Relaxed structures: Pnnm CuSe2(010) on P63mc ZnO(11-20)

3 cells of CuSe2(010) on 2 of ZnO(11-20), with [100] along [0001]; the film is strained by +3.9% and −0.1% in the plane and −2.2% along its normal. The learned potential PET-MAD placed the film on the substrate, for up to three pairs of terminations. DFT then relaxed up to 6 Å on each side of the interface, with the rest of the substrate held and the rest of the film rigid, and the same atoms of each slab alone.

The strained slab of Pnnm CuSe2(010) alone (12 Cu and 24 Se atoms), relaxed in r2SCAN+rVV10:
36
Lattice="5.2019 0 0 0 11.1961 0 0 0 24" pbc="T T F"
Se 1.529 1.451 6.733
Se 1.53 5.184 6.733
Se 1.531 8.915 6.734
Cu 2.935 3.318 7.613
Cu 2.938 7.049 7.613
Cu 2.937 10.782 7.613
Se 4.693 1.451 7.972
Se 4.693 5.183 7.971
Se 4.695 8.915 7.972
Se 1.968 3.316 9.847
Se 1.969 7.048 9.847
Se 1.97 10.781 9.848
Cu 0.325 1.45 10.465
Cu 0.325 5.182 10.466
Cu 0.326 8.914 10.465
Se 3.889 3.317 11.185
Se 3.889 7.049 11.185
Se 3.889 10.781 11.185
Se 1.295 1.448 12.822
Se 1.295 5.18 12.822
Se 1.295 8.912 12.822
Cu 2.934 3.32 13.562
Cu 2.934 7.052 13.562
Cu 2.934 10.784 13.562
Se 4.58 1.452 14.168
Se 4.58 5.184 14.168
Se 4.58 8.916 14.168
Se 2.102 3.317 16.059
Se 2.102 7.049 16.059
Se 2.102 10.781 16.059
Cu 0.343 1.45 16.395
Cu 0.343 5.183 16.395
Cu 0.343 8.915 16.395
Se 4.127 3.318 17.303
Se 4.127 7.05 17.303
Se 4.127 10.782 17.303
